Relaxed structures from a DFT study of CN on S's site in free-standing monolayer 2H-MoS2

They can include metastable forms and reference structures, such as a clean host or a free molecule. Learned potentials proposed many of the starting structures, and made any amorphous part.

A slab (CMo36NS71, charge +1), relaxed in HSE06:
109
Lattice="18.902 0 0 -9.451 16.3696 0 0 0 19" pbc="T T F"
S 3.181 1.799 7.766
S 6.317 1.814 7.771
S 9.457 1.819 7.776
S 12.604 1.823 7.792
S 15.768 1.834 7.844
S 1.57 4.589 7.766
S 4.737 4.558 7.764
S 7.89 4.555 7.768
S 11.038 4.556 7.788
S 14.188 4.555 7.82
S -3.152 7.26 7.827
S -0.016 7.267 7.812
S 3.151 7.297 7.771
S 6.311 7.289 7.768
S 9.463 7.286 7.784
S 12.608 7.28 7.806
S -4.731 10.004 7.816
S -1.588 9.996 7.808
S 1.564 10.004 7.787
S 4.726 10.014 7.776
S 7.886 10.015 7.788
S 11.031 10.013 7.806
S -6.318 12.743 7.827
S -3.166 12.73 7.808
S -0.012 12.729 7.791
S 3.145 12.735 7.783
S 6.302 12.738 7.792
S 9.461 12.744 7.82
S -4.744 15.456 7.811
S -1.583 15.456 7.787
S 1.572 15.46 7.783
S 4.728 15.465 7.796
S 7.894 15.473 7.844
S -0.022 1.81 7.876
S -1.586 4.502 7.866
S -7.923 15.479 7.866
Mo 6.3 0.006 9.336
Mo 9.447 0.002 9.329
Mo 12.593 -0.001 9.338
Mo 4.748 2.734 9.315
Mo 7.883 2.734 9.319
Mo 11.022 2.732 9.332
Mo 1.657 2.779 9.314
Mo 3.164 5.478 9.315
Mo 6.311 5.466 9.312
Mo 9.455 5.463 9.327
Mo 1.577 8.187 9.336
Mo 4.731 8.194 9.319
Mo 7.88 8.191 9.327
Mo 11.027 8.189 9.348
Mo -0.005 10.912 9.343
Mo 3.147 10.914 9.329
Mo 6.298 10.913 9.332
Mo -1.582 13.643 9.343
Mo 1.568 13.641 9.332
Mo 4.717 13.64 9.338
Mo 3.144 0.014 9.365
Mo 18.866 0 9.446
Mo 14.157 2.73 9.363
Mo 17.306 2.702 9.446
Mo 0.005 5.449 9.365
Mo 12.6 5.461 9.354
Mo 15.751 5.451 9.392
Mo -1.579 8.182 9.364
Mo 14.174 8.185 9.365
Mo -3.156 10.914 9.36
Mo 9.451 10.915 9.354
Mo 12.597 10.917 9.365
Mo -4.733 13.645 9.364
Mo 7.864 13.629 9.362
Mo 11.018 13.649 9.391
Mo 6.284 16.364 9.37
C 0.365 2.033 10.63
S 3.203 1.844 10.886
S 6.316 1.833 10.872
S 9.445 1.823 10.875
S 12.571 1.814 10.893
S 15.667 1.806 10.926
S 11.014 4.548 10.886
S 14.153 4.547 10.92
S -1.567 4.554 10.945
S 1.62 4.585 10.886
S 4.745 4.562 10.858
S 7.877 4.554 10.867
S -3.154 7.284 10.922
S 0.012 7.281 10.901
S 3.167 7.287 10.872
S 6.304 7.278 10.867
S 9.444 7.275 10.883
S 12.591 7.277 10.905
S -4.728 10.006 10.912
S -1.573 10.009 10.904
S 1.578 10.005 10.884
S 4.723 10.002 10.875
S 7.867 9.998 10.886
S 11.019 10 10.905
S -6.298 12.73 10.921
S -3.148 12.737 10.904
S -0.002 12.735 10.887
S 3.14 12.728 10.881
S 6.278 12.714 10.892
S 9.436 12.718 10.92
S 4.698 15.448 10.899
S 7.819 15.399 10.926
S -7.869 15.469 10.945
S -4.718 15.473 10.901
S -1.575 15.468 10.884
S 1.563 15.459 10.881
N -0.524 1.52 11.236

A slab (CMo36NS71, net moment 1 μB), relaxed in HSE06:
109
Lattice="18.902 0 0 -9.451 16.3696 0 0 0 19" pbc="T T F"
S 0 1.792 7.612
S 3.154 1.813 7.613
S 6.3 1.822 7.63
S 9.451 1.823 7.631
S 12.602 1.822 7.63
S 15.748 1.813 7.613
S 4.727 4.548 7.622
S 7.877 4.549 7.629
S 11.026 4.549 7.629
S 14.176 4.548 7.622
S -1.575 4.566 7.594
S 1.576 4.567 7.594
S -3.153 7.284 7.619
S 0 7.291 7.613
S 3.153 7.284 7.619
S 6.302 7.279 7.627
S 9.451 7.278 7.63
S 12.6 7.279 7.627
S -4.727 10.01 7.629
S -1.576 10.015 7.625
S 1.577 10.014 7.624
S 4.728 10.01 7.629
S 7.878 10.008 7.634
S 11.025 10.008 7.634
S -6.305 12.739 7.64
S -3.153 12.74 7.632
S 0 12.741 7.629
S 3.153 12.74 7.632
S 6.306 12.739 7.639
S 9.451 12.739 7.644
S -4.731 15.465 7.636
S -1.576 15.467 7.631
S 1.577 15.467 7.631
S 4.732 15.465 7.635
S -7.906 15.473 7.671
S 7.906 15.473 7.671
Mo -1.573 2.74 9.127
Mo 1.572 2.741 9.127
Mo 0 5.463 9.15
Mo 3.147 0.006 9.188
Mo 6.299 0.006 9.179
Mo 9.451 0.005 9.179
Mo 12.603 0.006 9.179
Mo 15.756 0.006 9.188
Mo 4.717 2.73 9.171
Mo 7.874 2.732 9.178
Mo 11.028 2.732 9.178
Mo 14.185 2.73 9.171
Mo -3.146 5.461 9.16
Mo 3.147 5.461 9.16
Mo 6.299 5.458 9.173
Mo 9.451 5.459 9.177
Mo 12.603 5.459 9.173
Mo -4.724 8.188 9.173
Mo -1.575 8.191 9.166
Mo 1.576 8.191 9.166
Mo 4.725 8.188 9.173
Mo 7.876 8.186 9.178
Mo 11.027 8.186 9.178
Mo -6.3 10.915 9.182
Mo -3.15 10.919 9.176
Mo 0 10.92 9.174
Mo 3.151 10.918 9.176
Mo 6.301 10.915 9.181
Mo 9.451 10.915 9.186
Mo -7.876 13.64 9.196
Mo -4.726 13.647 9.183
Mo -1.575 13.647 9.178
Mo 1.576 13.647 9.178
Mo 4.726 13.647 9.183
Mo 7.876 13.64 9.196
Mo 0 0.018 9.254
C 0.004 1.97 10.439
S 3.12 1.835 10.715
S 6.292 1.827 10.724
S 9.451 1.824 10.726
S 12.61 1.827 10.724
S 15.782 1.835 10.715
S -1.565 4.54 10.698
S 1.565 4.54 10.698
S 4.716 4.551 10.715
S 7.873 4.551 10.724
S 11.029 4.551 10.724
S 14.186 4.551 10.715
S -3.145 7.275 10.715
S 0 7.274 10.708
S 3.145 7.275 10.715
S 6.297 7.275 10.722
S 9.451 7.276 10.725
S 12.605 7.276 10.722
S -4.722 10.003 10.724
S -1.574 10.006 10.72
S 1.574 10.005 10.72
S 4.722 10.003 10.724
S 7.874 10.001 10.729
S 11.028 10.001 10.729
S -6.293 12.728 10.734
S -3.148 12.735 10.727
S 0 12.736 10.724
S 3.148 12.735 10.727
S 6.293 12.728 10.734
S 9.451 12.726 10.745
S -7.844 15.444 10.746
S 7.844 15.444 10.746
S -4.723 15.467 10.731
S -1.575 15.466 10.726
S 1.576 15.466 10.726
S 4.723 15.467 10.731
N -0.004 1.245 11.406

A slab (CMo36NS71, net moment 1 μB), relaxed in HSE06:
109
Lattice="18.902 0 0 -9.451 16.3696 0 0 0 19" pbc="T T F"
S -0.001 1.792 7.612
S 3.151 1.812 7.613
S 6.298 1.821 7.628
S 9.45 1.822 7.629
S 12.602 1.821 7.628
S 15.748 1.812 7.613
S 4.725 4.546 7.62
S 7.875 4.548 7.626
S 11.024 4.548 7.626
S 14.174 4.546 7.62
S -1.577 4.565 7.593
S 1.574 4.565 7.593
S -3.154 7.283 7.616
S -0.001 7.29 7.611
S 3.151 7.283 7.616
S 6.301 7.277 7.624
S 9.45 7.277 7.627
S 12.599 7.277 7.625
S -4.729 10.009 7.627
S -1.578 10.014 7.622
S 1.575 10.014 7.622
S 4.726 10.009 7.627
S 7.876 10.007 7.632
S 11.023 10.007 7.632
S -6.307 12.738 7.638
S -3.155 12.739 7.629
S -0.001 12.74 7.627
S 3.152 12.739 7.629
S 6.304 12.738 7.638
S 9.45 12.738 7.642
S -4.733 15.464 7.634
S -1.578 15.466 7.629
S 1.575 15.466 7.629
S 4.731 15.464 7.634
S -7.907 15.472 7.67
S 7.904 15.472 7.67
Mo -1.573 2.74 9.127
Mo 1.571 2.74 9.127
Mo -0.001 5.463 9.148
Mo 3.144 0.005 9.187
Mo 6.297 0.005 9.178
Mo 9.45 0.004 9.177
Mo 12.602 0.005 9.178
Mo 15.755 0.005 9.187
Mo 4.715 2.729 9.17
Mo 7.872 2.731 9.176
Mo 11.027 2.731 9.176
Mo 14.184 2.729 9.17
Mo -3.148 5.46 9.158
Mo 3.145 5.46 9.158
Mo 6.297 5.457 9.17
Mo 9.45 5.457 9.174
Mo 12.602 5.457 9.171
Mo -4.726 8.187 9.17
Mo -1.577 8.191 9.164
Mo 1.574 8.19 9.164
Mo 4.723 8.187 9.17
Mo 7.874 8.185 9.175
Mo 11.025 8.185 9.175
Mo -6.302 10.914 9.179
Mo -3.152 10.918 9.173
Mo -0.001 10.919 9.171
Mo 3.149 10.918 9.173
Mo 6.299 10.914 9.179
Mo 9.45 10.913 9.184
Mo -4.727 13.646 9.181
Mo -1.577 13.647 9.176
Mo 1.574 13.647 9.176
Mo 4.724 13.646 9.181
Mo 7.874 13.639 9.195
Mo 11.025 13.639 9.195
Mo -0.001 0.016 9.253
C -0.001 1.97 10.44
S 3.118 1.834 10.715
S 6.291 1.826 10.722
S 9.45 1.823 10.723
S 12.608 1.826 10.722
S 15.781 1.834 10.715
S -1.566 4.54 10.697
S 1.564 4.54 10.697
S 7.871 4.55 10.721
S 11.028 4.55 10.721
S 4.715 4.551 10.713
S 14.184 4.551 10.713
S -3.146 7.274 10.712
S -0.001 7.274 10.706
S 3.144 7.274 10.712
S 6.295 7.274 10.719
S 9.45 7.275 10.723
S 12.604 7.274 10.719
S -4.723 10.002 10.722
S -1.575 10.005 10.717
S 1.572 10.005 10.717
S 4.721 10.002 10.722
S 7.872 10 10.727
S 11.027 10 10.727
S -6.294 12.726 10.732
S -3.149 12.734 10.725
S -0.001 12.735 10.722
S 3.147 12.734 10.725
S 6.291 12.726 10.732
S 9.45 12.724 10.743
S -7.846 15.443 10.745
S 7.843 15.443 10.745
S -4.724 15.466 10.73
S -1.577 15.465 10.724
S 1.574 15.465 10.724
S 4.721 15.466 10.73
N -0.002 1.245 11.407

A slab (CMo36NS71, charge -1, net moment 2 μB), relaxed in HSE06:
109
Lattice="18.902 0 0 -9.451 16.3696 0 0 0 19" pbc="T T F"
S 0.002 1.818 7.435
S 3.162 1.809 7.474
S 6.305 1.815 7.502
S 9.453 1.816 7.509
S 12.601 1.815 7.503
S 15.744 1.809 7.474
S 4.726 4.545 7.498
S 7.878 4.544 7.507
S 11.028 4.544 7.508
S 14.18 4.545 7.498
S -1.571 4.559 7.474
S 1.575 4.559 7.474
S -3.147 7.277 7.502
S 0.002 7.282 7.499
S 3.151 7.277 7.502
S 6.301 7.275 7.507
S 9.453 7.274 7.509
S 12.605 7.275 7.508
S -4.722 10.003 7.509
S -1.573 10.005 7.508
S 1.576 10.005 7.508
S 4.726 10.003 7.509
S 7.877 10.003 7.508
S 11.029 10.003 7.508
S -6.295 12.73 7.502
S -3.145 12.73 7.508
S 0.002 12.731 7.51
S 3.149 12.73 7.508
S 6.299 12.73 7.502
S 9.453 12.732 7.498
S -7.862 15.454 7.474
S -4.717 15.455 7.498
S -1.571 15.457 7.508
S 1.575 15.457 7.508
S 4.721 15.455 7.499
S 7.866 15.454 7.474
Mo 0.002 0.008 8.992
Mo 3.151 -0.001 9.035
Mo 15.755 -0.001 9.035
Mo -1.565 2.722 8.992
Mo 1.57 2.723 8.992
Mo 4.72 2.723 9.039
Mo 14.186 2.723 9.04
Mo -3.141 5.45 9.04
Mo 0.002 5.454 9.035
Mo 3.145 5.45 9.039
Mo -7.874 13.649 9.039
Mo 7.878 13.649 9.039
Mo 7.876 2.725 9.054
Mo 11.03 2.725 9.054
Mo 6.299 5.453 9.051
Mo 9.453 5.454 9.055
Mo 12.607 5.453 9.051
Mo -4.721 8.183 9.054
Mo -1.572 8.184 9.051
Mo 1.576 8.184 9.051
Mo 4.725 8.183 9.054
Mo 7.877 8.184 9.055
Mo 11.029 8.184 9.055
Mo -6.298 10.914 9.054
Mo -3.147 10.912 9.057
Mo 0.002 10.912 9.057
Mo 3.151 10.912 9.057
Mo 6.302 10.914 9.054
Mo 9.453 10.916 9.051
Mo -4.722 13.641 9.051
Mo -1.573 13.64 9.057
Mo 1.577 13.64 9.057
Mo 4.726 13.641 9.051
Mo -3.149 16.367 9.051
Mo 0.002 16.367 9.057
Mo 3.153 16.367 9.051
C 0.002 1.818 10.358
S 3.119 1.82 10.574
S 6.29 1.818 10.595
S 9.453 1.818 10.602
S 12.616 1.818 10.596
S 15.787 1.82 10.574
S -1.559 4.515 10.574
S 1.563 4.515 10.574
S 4.715 4.539 10.59
S 7.873 4.544 10.6
S 11.033 4.544 10.6
S 14.191 4.539 10.59
S -3.142 7.263 10.596
S 0.002 7.264 10.593
S 3.146 7.263 10.595
S 6.299 7.271 10.6
S 9.453 7.274 10.602
S 12.607 7.271 10.6
S -4.724 10.002 10.602
S -1.573 9.999 10.603
S 1.577 9.999 10.603
S 4.728 10.002 10.602
S 7.879 10.007 10.6
S 11.027 10.007 10.6
S -6.305 12.741 10.596
S -3.151 12.732 10.603
S 0.002 12.731 10.605
S 3.155 12.732 10.603
S 6.309 12.741 10.596
S 9.453 12.745 10.59
S -7.893 15.487 10.574
S -4.733 15.464 10.593
S -1.576 15.46 10.603
S 1.58 15.46 10.603
S 4.737 15.464 10.593
S 7.897 15.487 10.574
N 0.003 1.818 11.565

A slab (CMo36NS71, charge -1), relaxed in HSE06:
109
Lattice="18.902 0 0 -9.451 16.3696 0 0 0 19" pbc="T T F"
S -0.027 1.834 7.551
S 3.171 1.802 7.556
S 6.308 1.815 7.59
S 9.456 1.817 7.606
S 12.607 1.818 7.612
S 15.772 1.836 7.626
S -1.58 4.521 7.626
S 7.877 4.546 7.601
S 11.031 4.545 7.609
S 14.186 4.542 7.616
S 1.569 4.573 7.559
S 4.723 4.55 7.587
S -3.146 7.271 7.612
S -0.003 7.277 7.604
S 3.148 7.279 7.599
S 6.299 7.278 7.601
S 9.452 7.275 7.605
S 12.605 7.272 7.609
S -4.721 10 7.606
S -1.573 10.002 7.608
S 1.575 10.005 7.606
S 4.724 10.004 7.605
S 7.873 10.004 7.601
S 11.027 10.003 7.601
S -6.293 12.727 7.59
S -3.143 12.727 7.602
S 0.003 12.73 7.607
S 3.149 12.731 7.605
S 6.296 12.732 7.599
S 9.447 12.733 7.587
S -7.851 15.451 7.556
S -4.714 15.454 7.586
S -1.567 15.456 7.602
S 1.577 15.459 7.608
S 4.722 15.462 7.603
S 7.85 15.453 7.559
Mo 3.152 -0.001 9.116
Mo 1.571 2.745 9.059
Mo 4.722 2.724 9.122
Mo 7.874 2.726 9.146
Mo 0.005 5.452 9.146
Mo 3.138 5.45 9.134
Mo 6.296 5.456 9.142
Mo 1.575 8.184 9.15
Mo 4.723 8.183 9.149
Mo 7.874 8.186 9.149
Mo -6.299 10.916 9.146
Mo 6.301 10.916 9.149
Mo 9.449 10.917 9.142
Mo -7.874 13.646 9.122
Mo -4.721 13.641 9.141
Mo 4.726 13.641 9.15
Mo 7.875 13.655 9.134
Mo -3.148 16.366 9.141
Mo 6.307 16.367 9.146
Mo 9.433 16.364 9.059
Mo -1.553 2.715 9.204
Mo 11.028 2.726 9.156
Mo 14.178 2.722 9.163
Mo -3.144 5.458 9.163
Mo 9.451 5.456 9.152
Mo 12.604 5.455 9.158
Mo -4.723 8.184 9.156
Mo -1.573 8.185 9.156
Mo 11.027 8.186 9.152
Mo -3.148 10.913 9.154
Mo 0.002 10.913 9.155
Mo 3.15 10.913 9.153
Mo -1.572 13.64 9.152
Mo 1.576 13.64 9.155
Mo 0.001 16.367 9.154
Mo 3.151 16.367 9.156
C 0.093 1.766 10.425
S 3.115 1.831 10.649
S -7.904 15.485 10.649
S 6.287 1.817 10.685
S 9.446 1.818 10.699
S 12.599 1.813 10.707
S 15.742 1.8 10.708
S 1.561 4.501 10.677
S 4.714 4.535 10.677
S 7.868 4.545 10.693
S 11.025 4.546 10.702
S 14.18 4.545 10.71
S -1.564 4.565 10.709
S -3.147 7.28 10.708
S 0.006 7.268 10.697
S 3.146 7.261 10.692
S 6.297 7.271 10.694
S 9.449 7.277 10.697
S 12.601 7.277 10.702
S -4.728 10.008 10.699
S -1.573 10.004 10.703
S 1.577 10 10.7
S 4.727 10.003 10.698
S 7.878 10.009 10.694
S 11.024 10.011 10.693
S -6.307 12.745 10.685
S -3.153 12.735 10.697
S 0.001 12.731 10.702
S 3.154 12.732 10.7
S 6.311 12.743 10.692
S 9.455 12.748 10.677
S -4.737 15.467 10.679
S -1.579 15.461 10.697
S 1.575 15.458 10.703
S 4.735 15.458 10.697
S 7.908 15.495 10.677
N -0.46 2.085 11.449

A slab (CMo36NS71, charge -2, net moment 1 μB), relaxed in HSE06:
109
Lattice="18.902 0 0 -9.451 16.3696 0 0 0 19" pbc="T T F"
S 0.008 1.813 7.398
S 3.173 1.801 7.434
S 15.715 1.806 7.41
S 1.568 4.55 7.447
S -1.577 4.576 7.417
S -7.854 15.458 7.44
S 7.867 15.466 7.445
S 6.303 1.814 7.472
S 9.448 1.816 7.475
S 12.59 1.815 7.462
S 4.719 4.542 7.467
S 7.871 4.545 7.475
S 11.019 4.547 7.47
S 14.17 4.55 7.451
S -3.152 7.286 7.459
S 0 7.28 7.462
S 3.144 7.275 7.47
S 6.295 7.277 7.477
S 9.447 7.279 7.476
S 12.598 7.281 7.47
S -4.724 10.009 7.474
S -1.573 10.008 7.473
S 1.574 10.006 7.476
S 4.722 10.007 7.479
S 7.872 10.011 7.477
S 11.025 10.012 7.474
S -6.295 12.736 7.47
S -3.144 12.73 7.475
S 0.001 12.73 7.477
S 3.146 12.73 7.476
S 6.297 12.74 7.471
S 9.451 12.746 7.469
S -4.711 15.453 7.464
S -1.57 15.455 7.475
S 1.57 15.455 7.473
S 4.715 15.456 7.461
Mo 17.299 2.722 8.892
Mo 0.023 0.013 8.972
Mo 3.165 0 9.002
Mo 15.742 0.017 8.991
Mo 1.593 2.689 8.963
Mo 4.717 2.718 9.01
Mo 7.873 2.726 9.021
Mo 11.025 2.727 9.017
Mo 14.179 2.724 8.992
Mo -0.012 5.45 8.993
Mo 3.139 5.448 9.006
Mo -3.147 5.455 8.988
Mo 6.294 5.453 9.018
Mo 9.447 5.457 9.02
Mo 12.6 5.457 9.008
Mo -4.724 8.186 9.015
Mo -1.574 8.186 9.012
Mo 1.569 8.185 9.018
Mo 4.719 8.184 9.022
Mo 7.872 8.189 9.022
Mo 11.024 8.19 9.019
Mo -6.299 10.919 9.02
Mo -3.148 10.913 9.022
Mo 0 10.913 9.024
Mo 3.146 10.914 9.025
Mo 6.298 10.921 9.022
Mo 9.45 10.925 9.018
Mo -4.718 13.641 9.018
Mo -1.572 13.639 9.025
Mo 1.573 13.64 9.024
Mo 4.72 13.646 9.018
Mo -7.869 13.656 9.009
Mo 7.874 13.661 9.008
Mo -3.145 16.363 9.019
Mo 0 16.367 9.023
Mo 3.146 16.367 9.013
C 0.089 1.808 10.41
S 15.799 1.836 10.525
S -1.575 4.487 10.512
S 1.557 4.502 10.531
S 14.189 4.541 10.539
S 7.892 15.504 10.538
S 3.126 1.81 10.557
S 6.29 1.816 10.564
S 9.452 1.819 10.567
S 12.616 1.82 10.556
S 4.707 4.538 10.556
S 7.869 4.546 10.566
S 11.03 4.547 10.561
S -3.144 7.26 10.554
S -0.006 7.255 10.553
S 3.138 7.262 10.562
S 6.294 7.273 10.566
S 9.449 7.278 10.566
S 12.604 7.273 10.56
S -4.725 10.002 10.566
S -1.575 9.997 10.568
S 1.572 9.999 10.571
S 4.724 10.005 10.569
S 7.875 10.014 10.566
S 11.025 10.013 10.565
S -6.303 12.744 10.564
S -3.149 12.731 10.571
S 0.001 12.73 10.573
S 3.151 12.735 10.571
S 6.305 12.751 10.564
S 9.451 12.758 10.556
S -7.881 15.49 10.552
S -4.727 15.463 10.562
S -1.574 15.459 10.571
S 1.579 15.462 10.569
S 4.735 15.475 10.553
N 0.024 1.775 11.602

A slab (CMo36NS71, charge +1), relaxed in rev-vdW-DF2:
109
Lattice="19.0201 0 0 -9.5101 16.4719 0 0 0 19" pbc="T T F"
S 3.204 1.807 7.752
S 6.359 1.823 7.761
S 9.519 1.828 7.766
S 12.685 1.831 7.783
S 15.867 1.84 7.834
S 1.582 4.617 7.752
S 4.77 4.584 7.752
S 7.942 4.58 7.758
S 11.109 4.582 7.779
S 14.278 4.581 7.811
S -3.17 7.302 7.818
S -0.014 7.311 7.802
S 3.173 7.34 7.761
S 6.353 7.333 7.758
S 9.524 7.329 7.775
S 12.688 7.323 7.797
S -4.76 10.064 7.807
S -1.596 10.056 7.8
S 1.576 10.064 7.778
S 4.758 10.075 7.767
S 7.937 10.075 7.779
S 11.101 10.072 7.797
S -6.357 12.821 7.818
S -3.185 12.807 7.8
S -0.01 12.805 7.783
S 3.167 12.811 7.775
S 6.344 12.815 7.784
S 9.521 12.821 7.811
S -4.771 15.549 7.802
S -1.591 15.549 7.778
S 1.583 15.554 7.775
S 4.758 15.558 7.787
S 7.943 15.567 7.834
S -0.02 1.819 7.855
S -1.594 4.527 7.856
S -7.971 15.574 7.856
Mo 6.341 0.004 9.347
Mo 9.507 0 9.34
Mo 4.779 2.75 9.323
Mo 7.934 2.75 9.329
Mo 11.093 2.747 9.343
Mo 1.671 2.795 9.317
Mo 3.186 5.509 9.323
Mo 6.353 5.498 9.321
Mo 9.516 5.494 9.338
Mo 1.589 8.235 9.347
Mo 4.763 8.242 9.329
Mo 7.931 8.239 9.338
Mo 3.169 10.979 9.34
Mo 6.34 10.978 9.343
Mo 1.58 13.724 9.344
Mo 4.749 13.722 9.35
Mo 3.163 16.469 9.35
Mo 3.165 0.012 9.373
Mo 14.246 2.746 9.373
Mo 0.008 5.48 9.373
Mo 12.68 5.492 9.365
Mo 15.851 5.481 9.403
Mo -1.587 8.23 9.376
Mo 11.097 8.237 9.359
Mo 14.264 8.233 9.377
Mo -3.174 10.979 9.372
Mo -0.003 10.977 9.355
Mo 9.512 10.981 9.365
Mo 12.676 10.982 9.377
Mo -4.761 13.728 9.376
Mo -1.59 13.726 9.355
Mo 7.916 13.71 9.374
Mo 11.087 13.733 9.403
Mo 6.324 16.463 9.38
Mo 18.985 0.003 9.456
Mo 17.419 2.714 9.455
C 0.366 2.044 10.625
S 6.356 1.843 10.903
S 9.506 1.832 10.906
S 12.651 1.823 10.924
S 3.223 1.854 10.915
S 1.632 4.61 10.915
S 4.776 4.588 10.888
S 7.927 4.58 10.898
S 11.084 4.574 10.917
S 0.014 7.322 10.932
S 3.189 7.328 10.903
S 6.345 7.32 10.898
S 9.505 7.318 10.914
S 12.672 7.32 10.937
S -4.757 10.065 10.944
S -1.581 10.068 10.936
S 1.59 10.064 10.916
S 4.755 10.061 10.906
S 7.918 10.058 10.917
S 11.09 10.059 10.937
S -3.167 12.814 10.936
S 0 12.811 10.919
S 3.162 12.804 10.913
S 6.319 12.79 10.924
S 4.729 15.542 10.931
S -4.747 15.568 10.932
S -1.584 15.562 10.915
S 1.575 15.553 10.912
S 15.766 1.815 10.957
S -1.573 4.575 10.974
S 14.244 4.573 10.952
S -3.172 7.326 10.953
S -6.337 12.808 10.953
S 9.497 12.794 10.952
S 7.87 15.492 10.957
S -7.919 15.567 10.974
N -0.53 1.526 11.248

A slab (CMo36NS71, net moment 1 μB), relaxed in rev-vdW-DF2:
109
Lattice="19.0201 0 0 -9.5101 16.4719 0 0 0 19" pbc="T T F"
S -0.025 1.844 7.588
S 3.182 1.826 7.574
S 6.345 1.83 7.601
S 9.514 1.831 7.612
S 12.686 1.832 7.622
S 1.579 4.584 7.593
S 4.753 4.578 7.603
S 7.926 4.577 7.61
S 11.097 4.576 7.617
S 14.269 4.573 7.626
S -3.168 7.315 7.622
S -0.002 7.315 7.618
S 3.169 7.32 7.612
S 6.339 7.322 7.611
S 9.51 7.321 7.613
S 12.68 7.319 7.617
S -4.753 10.063 7.612
S -1.582 10.061 7.615
S 1.587 10.063 7.614
S 4.756 10.065 7.614
S 7.924 10.066 7.611
S 11.095 10.065 7.61
S -6.337 12.807 7.601
S -3.165 12.807 7.607
S 0.005 12.809 7.612
S 3.173 12.811 7.614
S 6.34 12.812 7.612
S 9.507 12.812 7.603
S -7.915 15.549 7.574
S -4.747 15.552 7.595
S -1.578 15.555 7.607
S 1.59 15.557 7.614
S 4.759 15.561 7.618
S 7.915 15.557 7.592
S 15.874 1.851 7.651
S -1.592 4.545 7.652
Mo 0.007 -0.001 9.126
Mo 3.168 0.001 9.149
Mo 1.59 2.739 9.126
Mo 6.342 -0.001 9.168
Mo 9.512 -0.001 9.179
Mo 12.682 -0.001 9.186
Mo 15.857 0.001 9.188
Mo 4.752 2.742 9.162
Mo 7.924 2.745 9.175
Mo 11.094 2.746 9.184
Mo 14.262 2.747 9.198
Mo -3.173 5.493 9.198
Mo 0.002 5.483 9.188
Mo 3.163 5.484 9.173
Mo 6.338 5.489 9.175
Mo 9.508 5.491 9.181
Mo 12.679 5.491 9.189
Mo -4.756 8.236 9.184
Mo -1.583 8.234 9.186
Mo 1.587 8.233 9.182
Mo 4.754 8.233 9.181
Mo 7.924 8.237 9.18
Mo 11.094 8.237 9.181
Mo -6.34 10.983 9.175
Mo -3.169 10.98 9.179
Mo 0.002 10.979 9.181
Mo 3.172 10.98 9.182
Mo 6.342 10.983 9.18
Mo 9.51 10.984 9.175
Mo -7.923 13.731 9.162
Mo -4.754 13.726 9.168
Mo -1.583 13.725 9.176
Mo 1.588 13.725 9.181
Mo 4.759 13.727 9.181
Mo 7.928 13.736 9.173
Mo -1.569 2.736 9.253
C 0.123 1.762 10.444
S 3.151 1.828 10.718
S 6.332 1.828 10.737
S 9.505 1.829 10.747
S 1.581 4.54 10.737
S 4.75 4.566 10.737
S 7.92 4.574 10.745
S 3.169 7.31 10.747
S 6.339 7.317 10.746
S 9.508 7.322 10.748
S -4.757 10.071 10.747
S 1.587 10.064 10.749
S 4.757 10.065 10.748
S 7.927 10.069 10.746
S 11.094 10.072 10.745
S -6.342 12.82 10.737
S -3.172 12.814 10.742
S 0 12.811 10.747
S 3.173 12.811 10.749
S 6.349 12.817 10.746
S 9.515 12.82 10.737
S -7.933 15.575 10.718
S -4.763 15.561 10.728
S -1.588 15.557 10.742
S 1.584 15.555 10.75
S 7.953 15.578 10.737
S 12.671 1.827 10.757
S 15.821 1.813 10.768
S -1.584 4.609 10.768
S 11.09 4.576 10.752
S 14.258 4.579 10.767
S -3.172 7.331 10.757
S 0.005 7.319 10.753
S 12.677 7.325 10.753
S -1.584 10.068 10.75
S 4.759 15.553 10.753
N -0.509 2.121 11.426
